Relaxed structures: Pnma MoO3(100) on Fm-3m Rb2S(110)

6 cells of MoO3(100) on 2 of Rb2S(110), with [001] along [001]; the film is strained by −1.1% and −1.3% in the plane and +1.8% along its normal. The learned potential PET-MAD placed the film on the substrate, for up to three pairs of terminations. DFT then relaxed up to 6 Å on each side of the interface, with the rest of the substrate held and the rest of the film rigid, and the same atoms of each slab alone.

The interface (36 Mo, 108 O, 28 Rb and 14 S atoms), relaxed in r2SCAN+rVV10:
186
Lattice="0 7.7169 0 -10.9133 0 0 0 0 53.76" pbc="T T F"
Rb -8.189 1.824 7.309
Rb -2.733 1.824 7.309
Rb -8.188 5.889 7.309
Rb -2.732 5.889 7.309
S -5.465 7.713 7.541
S -0.009 7.713 7.541
S -8.192 3.857 9.986
S -2.735 3.857 9.986
Rb -5.46 1.948 10.132
Rb -0.003 1.948 10.132
Rb -5.461 5.764 10.138
Rb -0.005 5.764 10.138
S -5.457 0 12.818
S 0 0 12.818
Rb -8.185 1.929 12.818
Rb -2.728 1.929 12.818
Rb -8.185 5.788 12.818
Rb -2.728 5.788 12.818
Rb -5.457 1.929 15.546
Rb 0 1.929 15.546
S -8.185 3.858 15.546
S -2.728 3.858 15.546
Rb -5.457 5.788 15.546
Rb 0 5.788 15.546
S -5.457 0 18.274
S 0 0 18.274
Rb -8.185 1.929 18.274
Rb -2.728 1.929 18.274
Rb -8.185 5.788 18.274
Rb -2.728 5.788 18.274
Rb -10.879 1.989 20.993
Rb -5.477 1.99 20.991
S -8.177 3.852 21.049
S -2.72 3.87 21.046
Rb -10.863 5.737 21.013
Rb -5.492 5.736 21.01
S -5.416 0.016 23.41
S 0 0.016 23.415
Rb -2.712 1.921 24.009
Rb -2.711 5.871 24.019
Rb -8.163 1.907 24.374
Rb -8.162 5.931 24.487
O -6.464 3.902 26.15
O -2.692 3.908 26.143
O -9.709 0.121 26.225
O -6.59 0.121 26.225
O -2.695 0.063 26.165
O -9.831 3.901 26.151
Mo -9.953 3.841 27.846
Mo -6.343 3.841 27.845
Mo -2.691 3.802 27.845
Mo -9.944 7.702 27.892
Mo -6.354 7.702 27.892
Mo -2.692 7.658 27.856
O -2.691 2.024 28.032
O -9.973 5.886 28.023
O -6.323 5.887 28.023
O -2.691 5.874 28.026
O -9.969 2.042 28.072
O -6.326 2.042 28.071
O -4.507 0.137 28.412
O -0.876 0.137 28.411
O -4.508 3.999 28.393
O -0.874 3.998 28.393
O -8.148 0.132 28.541
O -8.148 4.002 28.459
O -2.691 0.139 30.245
O -2.691 3.998 30.237
O -9.976 0.143 30.271
O -6.318 0.143 30.272
O -9.972 4.008 30.26
O -6.323 4.008 30.26
O -8.147 2.16 30.597
O -4.501 2.155 30.588
O -0.88 2.155 30.588
O -8.148 6.015 30.603
O -4.5 6.011 30.589
O -0.881 6.011 30.589
Mo -8.147 0.429 30.827
Mo -4.504 0.422 30.827
Mo -0.877 0.422 30.827
Mo -8.147 4.284 30.826
Mo -4.508 4.279 30.826
Mo -0.873 4.279 30.826
O -8.147 0.271 32.49
O -4.509 0.271 32.49
O -0.872 0.271 32.49
O -8.147 4.13 32.49
O -4.509 4.13 32.49
O -0.872 4.13 32.49
O -9.963 2.203 33.124
O -6.325 2.203 33.124
O -2.688 2.203 33.124
O -9.963 6.061 33.124
O -6.325 6.061 33.124
O -2.688 6.061 33.124
Mo -9.965 2.344 34.792
Mo -6.327 2.344 34.792
Mo -2.689 2.344 34.792
Mo -9.965 6.203 34.792
Mo -6.327 6.203 34.792
Mo -2.689 6.203 34.792
O -9.965 0.221 35.032
O -6.328 0.221 35.032
O -2.69 0.221 35.032
O -9.965 4.08 35.032
O -6.328 4.08 35.032
O -2.69 4.08 35.032
O -8.146 2.054 35.351
O -4.508 2.054 35.351
O -0.87 2.054 35.351
O -8.146 5.913 35.351
O -4.508 5.913 35.351
O -0.87 5.913 35.351
O -9.97 2.074 37.19
O -6.333 2.074 37.19
O -2.695 2.074 37.19
O -9.97 5.933 37.19
O -6.333 5.933 37.19
O -2.695 5.933 37.19
O -8.151 0.05 37.507
O -4.513 0.05 37.507
O -0.875 0.05 37.507
O -8.151 3.908 37.507
O -4.513 3.908 37.507
O -0.875 3.908 37.507
Mo -8.151 1.785 37.75
Mo -4.513 1.785 37.75
Mo -0.876 1.785 37.75
Mo -8.151 5.643 37.75
Mo -4.513 5.643 37.75
Mo -0.876 5.643 37.75
O -8.153 1.925 39.417
O -4.515 1.925 39.417
O -0.878 1.925 39.417
O -8.153 5.783 39.417
O -4.515 5.783 39.417
O -0.878 5.783 39.417
O -9.968 3.858 40.056
O -6.331 3.858 40.056
O -2.693 3.858 40.056
O -9.968 7.716 40.056
O -6.331 7.716 40.056
O -2.693 7.716 40.056
Mo -9.97 3.721 41.722
Mo -6.332 3.721 41.722
Mo -2.695 3.721 41.722
Mo -9.97 7.579 41.722
Mo -6.332 7.579 41.722
Mo -2.695 7.579 41.722
O -9.975 1.99 41.97
O -6.337 1.99 41.97
O -2.699 1.99 41.97
O -9.975 5.848 41.97
O -6.337 5.848 41.97
O -2.699 5.848 41.97
O -8.154 0.15 42.276
O -4.516 0.15 42.276
O -0.879 0.15 42.276
O -8.154 4.008 42.276
O -4.516 4.008 42.276
O -0.879 4.008 42.276
O -9.973 0.106 44.134
O -6.335 0.106 44.134
O -2.697 0.106 44.134
O -9.973 3.965 44.134
O -6.335 3.965 44.134
O -2.697 3.965 44.134
O -8.154 2.131 44.464
O -4.517 2.131 44.464
O -0.879 2.131 44.464
O -8.154 5.989 44.464
O -4.517 5.989 44.464
O -0.879 5.989 44.464
Mo -8.153 0.396 44.702
Mo -4.516 0.396 44.702
Mo -0.878 0.396 44.702
Mo -8.153 4.254 44.702
Mo -4.516 4.254 44.702
Mo -0.878 4.254 44.702
O -8.153 0.25 46.361
O -4.515 0.25 46.361
O -0.877 0.25 46.361
O -8.153 4.109 46.361
O -4.515 4.109 46.361
O -0.877 4.109 46.361

The strained slab of Pnma MoO3(100) alone (36 Mo and 108 O atoms), relaxed in r2SCAN+rVV10:
144
Lattice="0 7.7169 0 -10.9133 0 0 0 0 33.6" pbc="T T F"
O -9.96 0.047 6.771
O -6.322 0.048 6.771
O -2.684 0.048 6.771
O -9.96 3.906 6.771
O -6.322 3.906 6.771
O -2.684 3.906 6.771
Mo -9.959 3.764 8.43
Mo -6.321 3.764 8.43
Mo -2.684 3.764 8.43
Mo -9.959 7.622 8.43
Mo -6.322 7.622 8.43
Mo -2.684 7.622 8.43
O -9.959 2.026 8.671
O -6.321 2.026 8.67
O -2.683 2.026 8.67
O -9.959 5.885 8.67
O -6.321 5.885 8.671
O -2.684 5.885 8.671
O -8.14 0.194 8.992
O -4.502 0.194 8.992
O -0.864 0.194 8.992
O -8.14 4.053 8.992
O -4.502 4.053 8.992
O -0.864 4.052 8.992
O -9.962 0.159 10.846
O -6.324 0.158 10.846
O -2.687 0.158 10.846
O -9.962 4.016 10.847
O -6.324 4.017 10.846
O -2.687 4.017 10.846
O -8.143 2.182 11.162
O -4.505 2.182 11.162
O -0.867 2.182 11.162
O -8.143 6.041 11.162
O -4.505 6.041 11.162
O -0.868 6.041 11.162
Mo -8.143 0.45 11.404
Mo -4.505 0.45 11.404
Mo -0.867 0.45 11.404
Mo -8.143 4.308 11.404
Mo -4.505 4.308 11.404
Mo -0.867 4.308 11.403
O -8.142 0.306 13.067
O -4.505 0.306 13.067
O -0.867 0.306 13.067
O -8.142 4.165 13.067
O -4.505 4.165 13.067
O -0.867 4.165 13.067
O -9.959 2.238 13.702
O -6.321 2.238 13.702
O -2.683 2.238 13.702
O -9.959 6.096 13.702
O -6.321 6.096 13.702
O -2.683 6.096 13.702
Mo -9.96 2.379 15.37
Mo -6.322 2.379 15.37
Mo -2.684 2.379 15.37
Mo -9.96 6.238 15.37
Mo -6.322 6.238 15.37
Mo -2.684 6.238 15.37
O -9.961 0.257 15.609
O -6.323 0.257 15.609
O -2.685 0.257 15.609
O -9.961 4.115 15.609
O -6.323 4.115 15.609
O -2.685 4.115 15.609
O -8.141 2.089 15.928
O -4.503 2.089 15.928
O -0.865 2.089 15.928
O -8.141 5.948 15.928
O -4.503 5.948 15.928
O -0.865 5.948 15.928
O -9.966 2.11 17.768
O -6.328 2.11 17.768
O -2.69 2.11 17.768
O -9.966 5.968 17.768
O -6.328 5.968 17.768
O -2.69 5.968 17.768
O -8.146 0.085 18.085
O -4.508 0.085 18.085
O -0.871 0.085 18.085
O -8.146 3.943 18.085
O -4.508 3.943 18.085
O -0.871 3.943 18.085
Mo -8.146 1.82 18.328
Mo -4.509 1.82 18.328
Mo -0.871 1.82 18.328
Mo -8.146 5.678 18.328
Mo -4.509 5.678 18.328
Mo -0.871 5.678 18.328
O -8.148 1.96 19.995
O -4.511 1.96 19.995
O -0.873 1.96 19.995
O -8.148 5.819 19.995
O -4.511 5.819 19.995
O -0.873 5.819 19.995
O -9.964 0.034 20.634
O -6.326 0.034 20.634
O -2.688 0.034 20.634
O -9.964 3.893 20.634
O -6.326 3.893 20.634
O -2.688 3.893 20.634
Mo -9.966 3.756 22.3
Mo -6.328 3.756 22.3
Mo -2.69 3.756 22.3
Mo -9.966 7.614 22.3
Mo -6.328 7.614 22.3
Mo -2.69 7.614 22.3
O -9.97 2.025 22.548
O -6.332 2.025 22.548
O -2.694 2.025 22.548
O -9.97 5.883 22.548
O -6.332 5.883 22.548
O -2.694 5.883 22.548
O -8.149 0.185 22.854
O -4.512 0.185 22.854
O -0.874 0.185 22.854
O -8.149 4.043 22.854
O -4.512 4.043 22.854
O -0.874 4.043 22.854
O -9.968 0.142 24.712
O -6.33 0.142 24.712
O -2.693 0.142 24.712
O -9.968 4 24.712
O -6.33 4 24.712
O -2.693 4 24.712
O -8.15 2.166 25.041
O -4.512 2.166 25.041
O -0.874 2.166 25.041
O -8.15 6.024 25.041
O -4.512 6.024 25.041
O -0.874 6.024 25.041
Mo -8.149 0.431 25.28
Mo -4.511 0.431 25.28
Mo -0.873 0.431 25.28
Mo -8.149 4.289 25.28
Mo -4.511 4.289 25.28
Mo -0.873 4.289 25.28
O -8.148 0.285 26.939
O -4.51 0.285 26.939
O -0.873 0.285 26.939
O -8.148 4.144 26.939
O -4.51 4.144 26.939
O -0.873 4.144 26.939
